Relaxed structures: Ir(001) on ZrO2(100) (polar orthorhombic hafnia structure)

The metal film is strained to fit the substrate, and the learned potential PET-MAD placed it. DFT then relaxed the substrate's upper half and the film's two nearest planes, with the rest of the film rigid.

The substrate's slab alone (64 O and 32 Zr atoms), relaxed in r2SCAN+rVV10:
96
Lattice="10.1227 0 0 0 10.1686 0 0 0 28.3018" pbc="T T F"
O 0.03 1.287 5.5
O 5.091 1.287 5.5
O 0.03 6.371 5.5
O 5.091 6.371 5.5
O 2.501 4.002 5.714
O 7.562 4.002 5.714
O 2.501 9.087 5.714
O 7.562 9.087 5.714
Zr 1.214 2.564 6.45
Zr 6.276 2.564 6.45
Zr 1.214 7.648 6.45
Zr 6.276 7.648 6.45
Zr 3.838 0.098 6.616
Zr 8.9 0.098 6.616
Zr 3.838 5.182 6.616
Zr 8.9 5.182 6.616
O 2.753 1.661 7.29
O 7.814 1.661 7.29
O 2.753 6.746 7.29
O 7.814 6.746 7.29
O 0.113 3.856 7.591
O 5.174 3.856 7.591
O 0.113 8.94 7.591
O 5.174 8.94 7.591
O 0.116 1.322 8.09
O 5.177 1.322 8.09
O 0.116 6.406 8.09
O 5.177 6.406 8.09
O 2.794 4.3 8.458
O 7.855 4.3 8.458
O 2.794 9.384 8.458
O 7.855 9.384 8.458
Zr 3.843 2.582 9.055
Zr 8.905 2.582 9.055
Zr 3.843 7.666 9.055
Zr 8.905 7.666 9.055
Zr 1.164 0.035 9.337
Zr 6.225 0.035 9.337
Zr 1.164 5.119 9.337
Zr 6.225 5.119 9.337
O 2.177 1.831 9.902
O 7.238 1.831 9.902
O 2.177 6.916 9.902
O 7.238 6.916 9.902
O 4.868 3.813 10.425
O 9.93 3.813 10.425
O 4.868 8.898 10.425
O 9.93 8.898 10.425
O 4.868 1.271 10.615
O 9.93 1.271 10.615
O 4.868 6.356 10.615
O 9.93 6.356 10.615
O 2.193 4.337 11.105
O 7.254 4.337 11.105
O 2.193 9.421 11.105
O 7.254 9.421 11.105
Zr 1.165 2.571 11.699
Zr 6.226 2.571 11.699
Zr 1.165 7.655 11.699
Zr 6.226 7.655 11.699
Zr 3.84 0.028 11.976
Zr 8.902 0.028 11.976
Zr 3.84 5.112 11.976
Zr 8.902 5.112 11.976
O 2.784 1.733 12.58
O 7.846 1.733 12.58
O 2.784 6.817 12.58
O 7.846 6.817 12.58
O 0.116 3.861 12.944
O 5.177 3.861 12.944
O 0.116 8.946 12.944
O 5.177 8.946 12.944
O 0.108 1.308 13.447
O 5.17 1.308 13.447
O 0.108 6.393 13.447
O 5.17 6.393 13.447
O 2.746 4.185 13.733
O 7.807 4.185 13.733
O 2.746 9.27 13.733
O 7.807 9.27 13.733
Zr 3.837 2.631 14.419
Zr 8.898 2.631 14.419
Zr 3.837 7.715 14.419
Zr 8.898 7.715 14.419
Zr 1.214 0.013 14.579
Zr 6.275 0.013 14.579
Zr 1.214 5.098 14.579
Zr 6.275 5.098 14.579
O 2.502 1.447 15.32
O 7.563 1.447 15.32
O 2.502 6.532 15.32
O 7.563 6.532 15.32
O 0.027 3.823 15.531
O 5.089 3.823 15.531
O 0.027 8.908 15.531
O 5.088 8.908 15.531

The strained film alone (52 Ir atoms), relaxed in r2SCAN+rVV10:
52
Lattice="10.1227 0 0 0 10.1686 0 0 0 28.3018" pbc="T T F"
Ir 1.219 0.512 17.953
Ir 5.113 1.294 17.953
Ir 9.006 2.076 17.953
Ir 2.777 2.859 17.953
Ir 6.67 3.641 17.953
Ir 0.441 4.423 17.953
Ir 4.334 5.205 17.953
Ir 8.227 5.987 17.953
Ir 1.998 6.77 17.953
Ir 5.891 7.552 17.953
Ir 9.785 8.334 17.953
Ir 3.555 9.116 17.953
Ir 7.449 9.898 17.953
Ir 9.396 0.121 19.694
Ir 3.166 0.903 19.694
Ir 7.06 1.686 19.694
Ir 0.83 2.468 19.694
Ir 4.724 3.25 19.694
Ir 8.617 4.032 19.694
Ir 2.388 4.814 19.694
Ir 6.281 5.597 19.694
Ir 0.052 6.379 19.694
Ir 3.945 7.161 19.694
Ir 7.838 7.943 19.694
Ir 1.609 8.725 19.694
Ir 5.502 9.508 19.694
Ir 1.22 0.513 21.569
Ir 5.114 1.295 21.569
Ir 9.007 2.077 21.569
Ir 2.778 2.86 21.569
Ir 6.671 3.642 21.569
Ir 0.442 4.424 21.569
Ir 4.335 5.206 21.569
Ir 8.228 5.988 21.569
Ir 1.999 6.771 21.569
Ir 5.892 7.553 21.569
Ir 9.786 8.335 21.569
Ir 3.556 9.117 21.569
Ir 7.45 9.899 21.569
Ir 9.396 0.122 23.486
Ir 3.167 0.904 23.486
Ir 7.06 1.686 23.486
Ir 0.831 2.469 23.486
Ir 4.724 3.251 23.486
Ir 8.618 4.033 23.486
Ir 2.388 4.815 23.486
Ir 6.282 5.597 23.486
Ir 0.052 6.38 23.486
Ir 3.946 7.162 23.486
Ir 7.839 7.944 23.486
Ir 1.61 8.726 23.486
Ir 5.503 9.508 23.486
